Relaxed surfaces of Ti3GaC2 (P63/mmc)

Miller indices refer to the conventional cell with roughly a = 3.1 Å, c = 18.1 Å. A slab's termination, or an adsorbate's site, needn't be the most stable one. Unless it was free, the lattice is the bulk crystal's, which may come from another functional.

A (10-10) slab (16 C, 8 Ga and 24 Ti atoms), relaxed in PBEsol:
48
Lattice="3.056 0 0 0 18.1406 0 0 0 27.933" pbc="T T F"
Ga 0 4.535 7.747
Ti 1.528 2.336 8.379
Ti 1.528 6.734 8.379
C 0 1.239 9.108
C 0 7.832 9.108
Ti 1.528 0.047 10.122
Ga 1.528 4.535 10.077
Ti 1.528 9.023 10.122
C 0 10.347 10.837
C 0 16.864 10.837
Ti 0 2.386 10.919
Ti 0 6.684 10.919
Ti 1.528 11.388 11.728
Ti 1.528 15.823 11.728
C 1.528 1.285 11.789
C 1.528 7.786 11.789
Ti 0 0.014 12.665
Ti 0 9.056 12.665
Ga 0 13.605 12.654
Ga 0 4.535 12.763
C 1.528 10.344 13.507
C 1.528 16.867 13.507
Ti 1.528 2.348 13.561
Ti 1.528 6.722 13.561
C 0 1.274 14.426
C 0 7.796 14.426
Ti 0 11.419 14.372
Ti 0 15.792 14.372
Ga 1.528 13.605 15.17
Ga 1.528 4.535 15.279
Ti 1.528 9.084 15.268
Ti 1.528 18.126 15.268
C 0 10.355 16.143
C 0 16.856 16.143
Ti 0 2.318 16.205
Ti 0 6.753 16.205
Ti 1.528 11.456 17.014
Ti 1.528 15.754 17.014
C 1.528 1.277 17.096
C 1.528 7.794 17.096
Ti 0 9.117 17.811
Ti 0 18.094 17.811
Ga 0 13.605 17.856
C 1.528 10.309 18.825
C 1.528 16.902 18.825
Ti 0 11.407 19.554
Ti 0 15.804 19.554
Ga 1.528 13.605 20.186

A (10-12) slab (20 C, 10 Ga and 30 Ti atoms), relaxed in PBEsol:
60
Lattice="3.056 0 0 0 18.897 0 0 0 29.5636" pbc="T T F"
Ti 1.528 5.947 7.587
C 0 6.885 8.425
Ga 1.528 3.425 8.561
Ti 0 1.198 8.802
C 1.528 18.83 9.19
Ti 1.528 7.759 9.758
Ti 0 17.412 9.83
Ti 0 5.32 9.935
C 1.528 15.938 10.156
Ti 0 14.703 10.732
C 0 8.822 10.785
Ga 0 2.824 11.041
C 1.528 6.155 11.073
Ga 1.528 12.329 11.138
Ti 1.528 0.525 11.249
C 0 18.134 11.781
Ti 1.528 9.645 11.885
Ti 0 7.143 12.236
Ti 1.528 16.682 12.263
Ti 1.528 4.656 12.488
C 0 15.209 12.731
Ti 1.528 13.956 13.29
C 1.528 8.185 13.391
Ga 0 11.561 13.413
Ga 1.528 2.119 13.559
C 0 5.465 13.614
Ti 0 18.686 13.773
C 1.528 17.401 14.301
Ti 0 8.991 14.5
Ti 1.528 6.483 14.782
Ti 0 15.932 14.782
Ti 0 3.975 15.063
C 1.528 14.462 15.263
Ti 0 13.177 15.79
C 0 7.502 15.949
Ga 1.528 10.847 16.004
Ga 0 1.406 16.151
C 1.528 4.781 16.173
Ti 1.528 17.907 16.273
C 0 16.654 16.833
Ti 1.528 8.31 17.075
Ti 0 5.824 17.328
Ti 1.528 15.182 17.3
Ti 1.528 3.321 17.679
C 0 13.729 17.783
Ti 1.528 12.441 18.315
Ga 1.528 0.637 18.426
C 1.528 6.812 18.491
Ga 0 10.142 18.523
C 0 4.144 18.778
Ti 0 17.16 18.832
C 1.528 15.926 19.408
Ti 0 7.647 19.628
Ti 0 14.451 19.734
Ti 1.528 5.208 19.805
C 1.528 13.033 20.373
Ti 0 11.768 20.762
Ga 1.528 9.542 21.003
C 0 6.081 21.138
Ti 1.528 7.019 21.976

A (0001) slab (4 C, 2 Ga and 6 Ti atoms), relaxed in PBEsol with the first 5 atoms held:
12
Lattice="3.056 0 0 -1.528 2.6466 0 0 0 30.65" pbc="T T F"
Ti 0 1.764 12.039
Ga 0 0 14.23
Ti 0 1.764 16.42
C 1.528 0.882 17.486
Ti 0 0 18.765
Ti 1.528 0.882 7.385
C 0 1.764 8.396
Ti 0 0 9.709
C 1.528 0.882 10.977
C 0 1.764 20.037
Ti 1.528 0.882 21.115
Ga 0 0 23.257

A (10-11) slab (16 C, 8 Ga and 24 Ti atoms), relaxed in PBEsol with the first 21 atoms held:
48
Lattice="3.056 0 0 1.528 18.3326 0 0 0 27.9146" pbc="T T F"
C 3.056 9.731 11.681
Ti 1.528 17.568 11.933
C 1.528 7.073 12.185
Ga 3.056 3.723 12.588
C 3.056 16.175 12.621
Ti 1.528 10.658 12.708
Ti 1.528 1.429 13.144
Ti 3.056 8.211 13.242
Ti 1.528 14.994 13.34
Ti 1.528 5.764 13.777
C 3.056 0.247 13.864
Ga 3.056 12.699 13.897
C 1.528 9.349 14.3
Ti 3.056 17.186 14.552
C 3.056 6.691 14.804
Ga 1.528 3.341 15.207
C 1.528 15.793 15.24
Ti 3.056 10.276 15.327
Ti 3.056 1.046 15.763
Ti 1.528 7.829 15.861
Ti 3.056 14.612 15.959
Ga 3.056 4.44 7.735
Ti 1.528 2.155 8.031
C 3.056 0.951 8.578
Ti 1.528 6.546 8.67
Ti 3.056 17.964 9.417
C 3.056 7.536 9.542
Ga 1.528 4.098 10.029
C 1.528 16.549 9.956
Ti 3.056 1.832 10.532
Ti 1.528 8.559 10.74
Ti 3.056 15.405 10.701
C 1.528 0.617 11.248
Ti 3.056 6.124 11.153
Ga 1.528 13.115 11.455
Ti 3.056 5.398 16.423
Ga 1.528 12.313 16.536
C 3.056 18.22 16.52
C 3.056 8.953 16.9
Ti 1.528 16.808 17.063
C 1.528 6.29 17.463
Ti 1.528 9.928 17.928
C 3.056 15.475 17.909
Ti 3.056 7.493 18.378
Ti 1.528 14.27 18.467
Ga 3.056 12.041 19.02
C 1.528 8.522 19.593
Ti 3.056 9.582 20.286

A (20-21) slab (32 C, 16 Ga and 48 Ti atoms), relaxed in PBEsol with the first 52 atoms held:
96
Lattice="3.056 0 0 1.528 36.3775 0 0 0 28.8384" pbc="T T F"
Ti 1.528 26.946 11.639
C 3.056 16.56 11.766
C 1.528 7.45 11.986
Ti 3.056 20.174 12.03
Ga 1.528 31.469 11.969
Ti 1.528 11.064 12.25
Ti 3.056 24.544 12.349
Ti 1.528 35.992 12.299
Ga 3.056 4.138 12.629
Ti 1.528 15.433 12.569
C 3.056 28.158 12.612
C 1.528 19.047 12.832
Ti 3.056 8.661 12.959
C 3.056 34.653 13.086
Ti 1.528 1.889 13.35
Ga 3.056 13.184 13.289
C 1.528 25.542 13.306
Ti 3.056 17.707 13.619
Ti 1.528 29.156 13.57
Ti 1.528 6.259 13.668
C 1.528 9.873 13.932
Ga 3.056 22.23 13.949
Ti 1.528 33.526 13.888
C 3.056 0.762 14.152
Ti 3.056 26.754 14.279
C 1.528 16.368 14.406
C 3.056 7.257 14.626
Ga 3.056 31.277 14.609
Ti 1.528 19.982 14.669
Ti 3.056 10.871 14.889
Ti 3.056 35.8 14.939
Ti 1.528 24.351 14.988
Ti 3.056 15.241 15.208
Ga 1.528 3.945 15.269
C 1.528 27.965 15.252
C 3.056 18.855 15.472
Ti 1.528 8.469 15.599
C 1.528 34.46 15.726
Ga 1.528 12.992 15.929
C 3.056 25.35 15.946
Ti 3.056 1.697 15.989
Ti 3.056 28.964 16.209
Ti 3.056 6.066 16.308
Ti 1.528 17.515 16.259
Ti 3.056 33.333 16.528
C 3.056 9.68 16.572
Ga 1.528 22.038 16.589
C 1.528 0.57 16.792
Ti 1.528 26.561 16.918
C 3.056 16.175 17.045
Ga 1.528 31.084 17.248
C 1.528 7.065 17.265
Ga 3.056 4.508 7.732
Ti 1.528 2.253 8.195
Ti 1.528 6.673 8.518
C 3.056 1.093 8.831
Ga 3.056 22.568 9.06
C 3.056 7.725 9.319
Ti 1.528 20.316 9.517
Ti 1.528 24.728 9.823
Ti 3.056 36.214 9.759
Ga 1.528 4.331 10.047
C 3.056 19.156 10.15
Ti 1.528 8.833 10.432
C 1.528 34.843 10.397
C 3.056 25.816 10.592
Ti 3.056 2.107 10.717
Ti 3.056 6.43 11.026
Ti 1.528 17.905 11.098
Ti 3.056 33.75 11.214
C 3.056 10.095 11.266
Ga 1.528 22.414 11.378
C 1.528 0.947 11.516
Ti 3.056 19.769 17.328
Ti 1.528 10.705 17.53
Ti 1.528 35.596 17.464
Ti 3.056 24.177 17.655
Ti 1.528 15.022 17.844
C 3.056 27.756 17.872
Ti 3.056 8.307 18.121
C 1.528 18.672 18.155
C 3.056 34.334 18.409
Ga 3.056 12.802 18.513
C 1.528 25.142 18.628
Ti 3.056 17.302 18.791
Ti 1.528 28.803 18.822
Ti 1.528 33.173 19.052
C 1.528 9.409 19.238
Ti 3.056 26.409 19.452
C 1.528 16.044 19.728
Ga 3.056 30.987 19.748
Ti 3.056 10.462 20.038
Ti 3.056 14.885 20.365
C 1.528 27.525 20.587
Ga 1.528 12.628 20.827
Ti 3.056 28.632 21.202

A (20-23) slab (32 C, 16 Ga and 48 Ti atoms), relaxed in PBEsol with the first 48 atoms held:
96
Lattice="3.056 0 0 1.528 37.1397 0 0 0 28.236" pbc="T T F"
Ti 1.528 19.823 11.622
Ti 1.528 36.008 11.551
Ti 1.528 29.061 11.837
Ga 1.528 12.725 11.874
C 3.056 9.356 12.04
C 3.056 34.57 12.14
Ti 3.056 26.582 12.198
C 3.056 18.593 12.256
C 1.528 6.668 12.355
Ga 3.056 3.299 12.521
Ti 1.528 24.103 12.558
Ti 1.528 17.155 12.844
Ti 1.528 33.341 12.774
Ti 1.528 0.97 12.914
Ti 1.528 10.208 13.13
Ga 3.056 31.012 13.167
C 1.528 27.643 13.333
C 3.056 15.717 13.432
Ti 3.056 7.729 13.49
C 1.528 36.88 13.548
C 3.056 24.955 13.648
Ga 1.528 21.586 13.814
Ti 1.528 5.25 13.851
Ti 1.528 14.488 14.066
Ti 3.056 35.442 14.137
Ti 3.056 19.257 14.207
Ti 3.056 28.495 14.422
Ga 3.056 12.159 14.46
C 1.528 8.79 14.626
C 1.528 34.004 14.725
C 1.528 18.028 14.841
Ti 1.528 26.016 14.783
C 3.056 6.102 14.941
Ga 1.528 2.733 15.106
Ti 3.056 23.537 15.144
Ti 3.056 16.59 15.429
Ti 3.056 32.775 15.359
Ti 3.056 0.404 15.5
Ti 3.056 9.642 15.715
Ga 1.528 30.446 15.753
C 3.056 27.077 15.918
C 1.528 15.152 16.018
Ti 1.528 7.163 16.076
C 3.056 36.315 16.134
C 1.528 24.389 16.233
Ti 3.056 4.684 16.436
Ga 3.056 21.02 16.399
Ti 3.056 13.922 16.652
Ga 3.056 4.356 7.729
Ti 1.528 25.154 7.661
Ti 1.528 2.056 7.866
C 3.056 0.816 8.326
C 3.056 26.156 8.429
Ti 1.528 6.39 8.812
Ga 1.528 22.616 8.754
Ti 3.056 20.359 9.141
Ti 3.056 36.581 9.07
C 1.528 35.131 9.507
C 1.528 19.118 9.612
Ti 1.528 27.101 9.724
C 3.056 7.316 9.752
Ga 1.528 3.853 9.994
Ti 3.056 24.638 9.991
Ti 3.056 33.937 10.169
Ti 3.056 1.557 10.337
Ti 3.056 17.735 10.354
C 3.056 28.2 10.729
C 1.528 16.289 10.795
Ga 1.528 31.601 10.758
C 1.528 0.295 10.965
Ti 1.528 8.253 11.018
C 1.528 25.535 11.086
Ga 3.056 22.156 11.216
Ti 3.056 5.794 11.259
Ti 3.056 15.092 11.451
Ti 1.528 34.881 16.607
Ti 1.528 18.653 16.822
Ti 1.528 27.968 17.002
Ga 1.528 11.585 17.06
C 3.056 8.205 17.189
Ti 3.056 25.496 17.256
C 3.056 33.495 17.364
C 1.528 5.501 17.547
C 3.056 17.456 17.479
Ti 1.528 32.253 17.833
Ti 1.528 16.01 17.92
Ga 3.056 29.993 18.236
Ti 1.528 9.099 18.285
Ti 3.056 6.632 18.55
C 1.528 26.435 18.552
C 3.056 14.627 18.662
Ti 1.528 13.384 19.131
Ti 3.056 27.437 19.324
Ga 3.056 11.124 19.523
C 1.528 7.569 19.839
Ti 3.056 8.576 20.609

A (10-18) slab (24 C, 12 Ga and 36 Ti atoms), relaxed in PBEsol:
72
Lattice="3.056 0 0 0 27.8813 0 0 0 24.5748" pbc="T T F"
Ti 0 8.911 7.334
C 1.528 10.221 7.467
Ti 0 1.908 7.634
C 0 0.027 7.981
Ti 0 11.69 7.978
Ga 0 4.605 8.075
C 1.528 13.232 8.175
Ti 0 25.738 8.309
Ga 0 18.347 8.395
C 0 23.691 8.365
Ti 0 14.509 8.529
Ti 0 21.764 8.562
Ti 1.528 6.843 9.075
C 0 8.219 9.247
Ti 1.528 0.093 9.3
Ga 1.528 16.507 9.627
Ti 1.528 9.736 9.657
C 1.528 25.926 9.667
Ga 1.528 2.816 9.782
Ti 1.528 23.806 9.842
C 1.528 21.659 9.893
C 0 11.234 9.993
Ti 1.528 12.612 10.24
Ti 1.528 19.621 10.185
Ti 0 4.884 10.853
C 1.528 6.263 11.032
Ti 0 25.978 11.119
Ga 0 14.666 11.318
Ti 0 7.767 11.398
C 0 23.932 11.43
Ti 0 21.769 11.484
Ga 0 0.822 11.56
C 0 19.585 11.559
C 1.528 9.267 11.765
Ti 0 17.515 11.767
Ti 0 10.644 11.965
Ti 1.528 2.913 12.61
C 0 4.289 12.81
Ti 1.528 23.923 12.807
Ga 1.528 12.734 13.015
C 1.528 21.853 13.016
C 1.528 17.506 13.145
Ti 1.528 19.669 13.091
Ti 1.528 5.79 13.176
Ga 1.528 26.772 13.257
C 0 7.294 13.543
Ti 1.528 15.46 13.456
Ti 1.528 8.673 13.721
Ti 0 0.945 14.334
Ti 0 21.817 14.39
C 1.528 2.323 14.582
Ti 0 17.632 14.733
C 0 19.779 14.681
Ga 0 10.741 14.793
Ti 0 3.821 14.918
C 0 15.512 14.907
Ga 0 24.931 14.948
C 1.528 5.338 15.328
Ti 0 13.464 15.275
Ti 0 6.714 15.5
Ti 1.528 19.674 16.013
Ti 1.528 26.929 16.046
C 1.528 17.748 16.209
Ga 1.528 23.091 16.18
Ti 1.528 15.7 16.266
C 0 0.325 16.4
Ga 1.528 8.951 16.5
Ti 1.528 1.867 16.597
C 1.528 13.53 16.594
Ti 1.528 11.649 16.941
C 0 3.335 17.108
Ti 1.528 4.646 17.24

A (10-13) slab (20 C, 10 Ga and 30 Ti atoms), relaxed in PBEsol with the first 31 atoms held:
60
Lattice="3.056 0 0 1.528 19.802 0 0 0 29.511" pbc="T T F"
Ga 1.528 11.403 11.725
Ti 3.056 13.763 11.795
Ti 1.528 3.685 12.199
Ti 3.056 6.187 12.331
Ti 1.528 8.688 12.463
Ga 1.528 0.971 12.937
Ti 1.528 18.413 12.867
C 3.056 17.083 13.248
C 3.056 4.308 13.434
Ti 1.528 15.557 13.543
C 1.528 7.005 13.652
C 3.056 14.032 13.839
Ga 3.056 10.342 14.149
Ti 1.528 12.702 14.22
Ti 3.056 2.624 14.624
Ti 1.528 5.126 14.756
Ti 3.056 7.627 14.887
Ti 3.056 17.351 15.291
Ga 1.528 19.712 15.362
C 1.528 16.022 15.672
C 1.528 3.247 15.859
Ti 3.056 14.496 15.968
C 3.056 5.944 16.077
C 1.528 12.971 16.263
Ga 1.528 9.28 16.574
Ti 3.056 11.641 16.644
Ti 1.528 1.563 17.048
Ti 3.056 4.065 17.18
Ti 1.528 6.566 17.312
Ti 1.528 16.29 17.716
Ga 3.056 18.651 17.786
Ti 1.528 5.677 7.6
Ti 3.056 0.695 8.144
Ga 1.528 2.977 8.181
C 3.056 19.177 8.347
C 3.056 6.504 8.554
Ti 1.528 17.703 8.799
C 3.056 16.153 8.946
Ti 1.528 14.905 9.373
Ti 3.056 4.712 9.791
Ti 1.528 7.177 10.011
Ga 3.056 2.036 10.544
Ti 3.056 19.493 10.47
C 1.528 18.138 10.824
C 1.528 5.379 11.039
Ti 3.056 16.633 11.134
C 3.056 8.061 11.208
C 1.528 15.088 11.396
C 3.056 14.975 18.137
C 3.056 2.185 18.306
Ti 1.528 13.47 18.287
C 1.528 4.857 18.451
Ga 3.056 8.391 18.812
C 3.056 11.958 18.764
Ti 1.528 10.661 19.012
Ti 1.528 3.078 19.511
Ti 3.056 5.55 19.672
Ga 1.528 7.471 20.844
C 3.056 3.792 20.942
Ti 1.528 4.705 21.836

A (10-14) slab (20 C, 10 Ga and 30 Ti atoms), relaxed in PBEsol:
60
Lattice="3.056 0 0 0 21.0036 0 0 0 25.6018" pbc="T T F"
C 1.528 8.205 7.393
Ti 0 3.76 7.892
Ti 1.528 19.877 8.048
C 0 18.554 8.118
Ti 1.528 6.45 8.238
C 0 15.505 8.329
Ga 0 1.106 8.359
Ti 0 8.9 8.36
Ga 0 11.738 8.367
Ti 1.528 17.015 8.381
Ti 1.528 14.162 8.572
C 1.528 4.398 9.018
C 0 7.095 9.524
Ti 1.528 2.627 10.148
Ti 0 18.612 10.258
Ga 1.528 10.417 10.388
C 1.528 17.229 10.45
Ti 0 5.114 10.465
C 1.528 14.147 10.634
Ti 0 15.696 10.552
Ga 1.528 20.915 10.613
Ti 1.528 7.612 10.831
Ti 0 12.791 10.858
C 0 3.137 11.429
C 1.528 5.809 11.844
Ti 0 1.349 12.477
Ti 1.528 17.263 12.517
Ga 0 9.066 12.722
C 0 15.882 12.704
Ti 1.528 3.832 12.801
Ti 1.528 14.334 12.801
C 0 12.785 12.898
Ga 0 19.602 12.879
Ti 0 6.315 13.125
Ti 1.528 11.405 13.084
C 1.528 1.855 13.758
C 0 4.527 14.173
Ti 0 15.877 14.744
Ti 1.528 0.052 14.771
Ga 1.528 7.753 14.989
Ti 0 12.972 15.05
C 1.528 14.52 14.968
Ti 0 2.55 15.137
C 1.528 11.439 15.152
Ga 1.528 18.25 15.214
Ti 0 10.056 15.344
Ti 1.528 5.038 15.454
C 0 0.569 16.078
C 1.528 3.266 16.583
Ti 1.528 14.506 17.029
Ga 0 6.558 17.243
Ti 1.528 11.652 17.221
Ga 0 16.929 17.235
Ti 0 19.768 17.242
C 0 13.163 17.273
Ti 1.528 1.214 17.364
C 0 10.114 17.484
Ti 1.528 8.791 17.554
Ti 0 3.904 17.71
C 1.528 20.463 18.208

A (10-16) slab (24 C, 12 Ga and 36 Ti atoms), relaxed in PBEsol:
72
Lattice="3.056 0 0 0 24.1089 0 0 0 26.6484" pbc="T T F"
Ti 0 5.736 7.55
Ga 0 2.839 7.786
C 1.528 10.356 7.822
Ti 0 17.812 8.18
C 1.528 19.131 8.165
Ti 1.528 8.491 8.345
Ti 0 20.641 8.505
C 1.528 22.189 8.525
C 1.528 6.333 8.699
Ti 0 23.509 8.686
Ti 0 10.881 8.905
Ga 0 13.683 9.418
Ga 1.528 1.464 9.546
Ti 1.528 4.381 9.496
C 0 8.887 9.717
Ti 1.528 15.973 10.137
C 0 17.358 10.159
Ti 0 6.758 10.266
Ti 1.528 18.909 10.399
C 0 20.437 10.565
Ti 1.528 21.828 10.644
C 0 4.648 10.849
Ti 1.528 9.151 11.107
Ga 1.528 11.982 11.195
Ti 0 2.696 11.499
Ga 0 23.993 11.467
C 1.528 7.186 11.756
Ti 0 14.219 12.108
C 1.528 15.611 12.142
Ti 1.528 5.071 12.303
Ti 0 17.154 12.337
C 1.528 18.69 12.539
Ti 0 20.085 12.604
C 1.528 2.944 12.854
Ti 0 7.434 13.112
Ga 0 10.224 13.235
Ga 1.528 22.305 13.413
Ti 1.528 0.986 13.536
C 0 5.477 13.794
Ti 1.528 12.444 14.044
C 0 13.839 14.11
Ti 0 3.349 14.345
Ti 1.528 15.375 14.311
C 0 16.918 14.506
Ti 1.528 18.31 14.54
C 0 1.234 14.892
Ti 1.528 5.725 15.149
Ga 1.528 8.536 15.182
Ga 0 20.547 15.453
Ti 0 23.378 15.541
C 1.528 3.772 15.799
Ti 0 10.701 16.005
C 1.528 12.092 16.084
Ti 0 13.62 16.249
Ti 1.528 1.662 16.382
C 1.528 15.171 16.49
Ti 0 16.556 16.512
C 1.528 23.642 16.931
Ga 0 6.956 17.102
Ti 0 4.039 17.152
Ga 1.528 18.846 17.23
Ti 1.528 21.648 17.744
C 0 2.087 17.95
Ti 1.528 9.02 17.963
C 0 10.34 18.124
Ti 1.528 11.888 18.144
Ti 0 24.038 18.304
C 0 13.398 18.483
Ti 1.528 14.717 18.468
C 0 22.173 18.826
Ga 1.528 5.581 18.863
Ti 1.528 2.684 19.098

A (10-17) slab (24 C, 12 Ga and 36 Ti atoms), relaxed in PBEsol with the first 28 atoms held:
72
Lattice="3.056 0 0 1.528 25.9287 0 0 0 25.6675" pbc="T T F"
C 3.056 4.19 10.911
Ti 1.528 15.464 11.075
Ga 1.528 25.32 11.053
C 3.056 16.84 11.22
Ti 3.056 2.184 11.384
Ti 1.528 18.365 11.516
Ti 1.528 8.617 11.648
C 3.056 19.89 11.813
Ga 1.528 11.41 11.979
Ti 1.528 21.266 11.957
C 1.528 6.61 12.121
Ti 1.528 4.455 12.442
C 1.528 2.299 12.763
Ti 3.056 13.573 12.927
Ga 3.056 23.429 12.905
C 1.528 14.949 13.071
Ti 1.528 0.293 13.236
Ti 3.056 16.474 13.368
Ti 3.056 6.726 13.5
C 1.528 17.999 13.664
Ga 3.056 9.519 13.831
Ti 3.056 19.375 13.809
C 3.056 4.719 13.973
Ti 3.056 2.564 14.294
C 3.056 0.408 14.614
Ti 1.528 11.682 14.779
Ga 1.528 21.538 14.757
C 3.056 13.058 14.923
Ti 1.528 19.321 7.403
C 3.056 20.638 7.48
Ga 3.056 2.876 7.709
Ti 3.056 5.865 7.758
Ti 1.528 22.125 7.92
Ti 1.528 12.283 8.037
C 3.056 23.672 8.051
Ga 1.528 15.026 8.333
Ti 1.528 24.975 8.319
C 1.528 10.421 8.484
Ti 1.528 8.305 8.793
C 1.528 6.119 9.02
Ga 1.528 1.153 9.219
Ti 3.056 17.336 9.233
C 1.528 18.717 9.346
Ti 1.528 4.1 9.554
Ti 3.056 20.253 9.688
Ti 3.056 10.546 9.793
C 1.528 21.771 9.957
Ga 3.056 13.314 10.13
Ti 3.056 23.157 10.137
C 3.056 8.509 10.229
Ti 3.056 6.366 10.588
Ti 1.528 24.315 15.086
Ti 1.528 14.584 15.196
Ti 1.528 4.835 15.335
C 3.056 16.114 15.53
Ga 1.528 7.848 15.593
Ti 1.528 17.495 15.642
C 1.528 2.838 15.852
Ti 1.528 0.708 16.166
Ga 3.056 19.744 16.515
C 3.056 24.505 16.512
Ti 3.056 9.886 16.596
C 1.528 11.183 16.871
Ti 3.056 12.73 16.976
Ga 3.056 6.201 17.068
Ti 3.056 2.901 17.196
Ti 3.056 22.478 17.202
C 1.528 14.218 17.408
Ti 3.056 15.534 17.476
C 3.056 1.024 17.582
Ti 1.528 24.857 17.865
C 1.528 22.94 18.31
